Relaxed structures: P4/mmm FeNi(001) on I4/m Nb5Te4(100)

6 cells of FeNi(001) on 1 of Nb5Te4(100), with [110] along [001]; the film is strained by +4.3% and −2.5% in the plane and −1.0% along its normal. The learned potential PET-MAD placed the film on the substrate, for up to three pairs of terminations. DFT then relaxed up to 6 Å on each side of the interface, with the rest of the substrate held and the rest of the film rigid, and the same atoms of each slab alone.

The interface (24 Fe, 15 Nb, 24 Ni and 12 Te atoms), relaxed in r2SCAN+rVV10:
75
Lattice="3.6846 0 0 0 10.3364 0 0 0 44.8" pbc="T T F"
Te 0.001 9.508 7.286
Nb 1.839 0.827 8.846
Nb 1.842 8.684 9.393
Te 0 2.81 9.902
Nb 3.684 0.001 10.821
Te 3.683 7.383 11.183
Nb 1.843 1.941 11.916
Nb 1.843 9.048 12.62
Te 1.843 4.548 12.883
Te 0 0.628 13.634
Nb 0 6.403 13.908
Nb 0 3.223 14.618
Te 1.842 8.117 15.225
Nb 1.842 5.168 15.853
Te 1.842 2.219 16.481
Nb 0 7.113 17.088
Nb 0 3.933 17.798
Te 0 9.711 18.036
Te 1.842 5.803 18.841
Nb 1.843 1.302 19.061
Nb 1.843 8.449 19.827
Te 3.684 2.943 20.461
Nb 0.001 10.313 20.87
Te 0.002 7.414 21.865
Nb 1.845 9.233 23.113
Te 0.005 1.134 23.335
Nb 1.853 3.646 23.412
Fe 0.007 6.297 25.005
Fe 0.007 2.982 25.237
Fe 1.848 1.14 25.266
Fe 1.849 7.987 25.309
Fe 0.006 9.661 25.295
Fe 1.849 4.698 25.391
Ni 0.006 1.161 26.993
Ni 1.849 2.88 26.994
Ni 0.006 4.645 27.004
Ni 1.849 6.345 27.046
Ni 0.006 7.988 26.985
Ni 1.849 9.753 27.006
Fe 1.849 1.151 28.763
Fe 0.007 2.883 28.758
Fe 1.849 4.596 28.778
Fe 0.006 6.323 28.787
Fe 1.849 8.051 28.781
Fe 0.006 9.761 28.752
Ni 0.007 1.153 30.535
Ni 1.849 2.876 30.535
Ni 0.007 4.598 30.535
Ni 1.849 6.321 30.535
Ni 0.007 8.044 30.535
Ni 1.849 9.767 30.535
Fe 1.849 1.153 32.285
Fe 0.007 2.876 32.285
Fe 1.849 4.598 32.285
Fe 0.007 6.321 32.285
Fe 1.849 8.044 32.285
Fe 0.007 9.767 32.285
Ni 0.007 1.153 34.035
Ni 1.849 2.876 34.035
Ni 0.007 4.598 34.035
Ni 1.849 6.321 34.035
Ni 0.007 8.044 34.035
Ni 1.849 9.767 34.035
Fe 1.849 1.153 35.785
Fe 0.007 2.876 35.785
Fe 1.849 4.598 35.785
Fe 0.007 6.321 35.785
Fe 1.849 8.044 35.785
Fe 0.007 9.767 35.785
Ni 0.007 1.153 37.535
Ni 1.849 2.876 37.535
Ni 0.007 4.598 37.535
Ni 1.849 6.321 37.535
Ni 0.007 8.044 37.535
Ni 1.849 9.767 37.535

The strained slab of P4/mmm FeNi(001) alone (24 Fe and 24 Ni atoms), relaxed in r2SCAN+rVV10:
48
Lattice="3.6846 0 0 0 10.3364 0 0 0 25.6" pbc="T T F"
Fe 1.852 1.116 6.672
Fe 0.009 2.838 6.672
Fe 1.852 4.561 6.672
Fe 0.009 6.284 6.672
Fe 1.852 8.007 6.672
Fe 0.009 9.729 6.672
Ni 0.009 1.116 8.406
Ni 1.852 2.838 8.406
Ni 0.009 4.561 8.406
Ni 1.852 6.284 8.406
Ni 0.009 8.007 8.406
Ni 1.852 9.729 8.406
Fe 1.852 1.115 10.168
Fe 0.009 2.838 10.168
Fe 1.852 4.561 10.168
Fe 0.009 6.284 10.168
Fe 1.852 8.007 10.168
Fe 0.009 9.729 10.168
Ni 0.009 1.115 11.925
Ni 1.852 2.838 11.925
Ni 0.009 4.561 11.925
Ni 1.852 6.284 11.925
Ni 0.009 8.007 11.925
Ni 1.852 9.729 11.925
Fe 1.852 1.115 13.675
Fe 0.009 2.838 13.675
Fe 1.852 4.561 13.675
Fe 0.009 6.284 13.675
Fe 1.852 8.007 13.675
Fe 0.009 9.729 13.675
Ni 0.009 1.115 15.425
Ni 1.852 2.838 15.425
Ni 0.009 4.561 15.425
Ni 1.852 6.284 15.425
Ni 0.009 8.007 15.425
Ni 1.852 9.729 15.425
Fe 1.852 1.115 17.175
Fe 0.009 2.838 17.175
Fe 1.852 4.561 17.175
Fe 0.009 6.284 17.175
Fe 1.852 8.007 17.175
Fe 0.009 9.729 17.175
Ni 0.009 1.115 18.925
Ni 1.852 2.838 18.925
Ni 0.009 4.561 18.925
Ni 1.852 6.284 18.925
Ni 0.009 8.007 18.925
Ni 1.852 9.729 18.925

The interface (24 Fe, 15 Nb, 24 Ni and 12 Te atoms), relaxed in r2SCAN+rVV10:
75
Lattice="3.6846 0 0 0 10.3364 0 0 0 44.8" pbc="T T F"
Te 0.001 9.508 7.222
Nb 1.839 0.827 8.781
Nb 1.842 8.684 9.328
Te 0 2.81 9.837
Nb 3.684 0.001 10.756
Te 3.683 7.383 11.119
Nb 1.843 1.941 11.852
Nb 1.843 9.048 12.555
Te 1.843 4.548 12.818
Te 0 0.628 13.569
Nb 0 6.403 13.843
Nb 0 3.223 14.553
Te 1.842 8.117 15.16
Nb 1.842 5.168 15.788
Te 1.842 2.219 16.416
Nb 0 7.113 17.023
Nb 0 3.933 17.733
Te 0.002 9.706 18.084
Te 1.842 5.8 18.729
Nb 1.844 1.276 19.164
Nb 1.844 8.315 19.803
Te 0.002 3.24 20.426
Nb 0.002 10.08 20.98
Nb 1.844 1.706 21.784
Te 0.002 7.221 21.863
Nb 1.844 8.999 23.146
Te 0.001 0.783 23.678
Ni 0 9.173 25.239
Ni 3.684 5.872 25.333
Ni 1.842 7.546 25.302
Ni 1.842 0.665 25.373
Ni 3.684 2.555 25.372
Ni 1.841 4.186 25.37
Fe 3.684 7.565 27.044
Fe 3.684 0.678 27.066
Fe 1.841 2.451 27.074
Fe 3.684 4.18 27.087
Fe 1.841 5.854 27.065
Fe 1.841 9.274 27.067
Ni 1.841 0.689 28.815
Ni 3.684 2.417 28.821
Ni 1.841 4.147 28.842
Ni 3.683 5.868 28.838
Ni 1.841 7.579 28.819
Ni 3.684 9.3 28.824
Fe 3.684 0.693 30.581
Fe 1.841 2.416 30.581
Fe 3.684 4.139 30.581
Fe 1.841 5.862 30.581
Fe 3.684 7.584 30.581
Fe 1.841 9.307 30.581
Ni 1.841 0.693 32.331
Ni 3.684 2.416 32.331
Ni 1.841 4.139 32.331
Ni 3.684 5.862 32.331
Ni 1.841 7.584 32.331
Ni 3.684 9.307 32.331
Fe 3.684 0.693 34.081
Fe 1.841 2.416 34.081
Fe 3.684 4.139 34.081
Fe 1.841 5.862 34.081
Fe 3.684 7.584 34.081
Fe 1.841 9.307 34.081
Ni 1.841 0.693 35.831
Ni 3.684 2.416 35.831
Ni 1.841 4.139 35.831
Ni 3.684 5.862 35.831
Ni 1.841 7.584 35.831
Ni 3.684 9.307 35.831
Fe 3.684 0.693 37.581
Fe 1.841 2.416 37.581
Fe 3.684 4.139 37.581
Fe 1.841 5.862 37.581
Fe 3.684 7.584 37.581
Fe 1.841 9.307 37.581

The strained slab of P4/mmm FeNi(001) alone (24 Fe and 24 Ni atoms), relaxed in r2SCAN+rVV10:
48
Lattice="3.6846 0 0 0 10.3364 0 0 0 25.6" pbc="T T F"
Ni 1.842 0.69 6.72
Ni 0 2.412 6.72
Ni 1.842 4.135 6.72
Ni 0 5.858 6.72
Ni 1.842 7.58 6.72
Ni 0 9.303 6.72
Fe 0 0.69 8.401
Fe 1.842 2.412 8.401
Fe 0 4.135 8.401
Fe 1.842 5.858 8.401
Fe 0 7.58 8.401
Fe 1.842 9.303 8.401
Ni 1.842 0.69 10.171
Ni 0 2.412 10.171
Ni 1.842 4.135 10.171
Ni 0 5.858 10.171
Ni 1.842 7.58 10.171
Ni 0 9.303 10.171
Fe 0 0.69 11.925
Fe 1.842 2.412 11.925
Fe 0 4.135 11.925
Fe 1.842 5.858 11.925
Fe 0 7.58 11.925
Fe 1.842 9.303 11.925
Ni 1.842 0.69 13.675
Ni 0 2.412 13.675
Ni 1.842 4.135 13.675
Ni 0 5.858 13.675
Ni 1.842 7.58 13.675
Ni 0 9.303 13.675
Fe 0 0.69 15.425
Fe 1.842 2.412 15.425
Fe 0 4.135 15.425
Fe 1.842 5.858 15.425
Fe 0 7.58 15.425
Fe 1.842 9.303 15.425
Ni 1.842 0.69 17.175
Ni 0 2.412 17.175
Ni 1.842 4.135 17.175
Ni 0 5.858 17.175
Ni 1.842 7.58 17.175
Ni 0 9.303 17.175
Fe 0 0.69 18.925
Fe 1.842 2.412 18.925
Fe 0 4.135 18.925
Fe 1.842 5.858 18.925
Fe 0 7.58 18.925
Fe 1.842 9.303 18.925
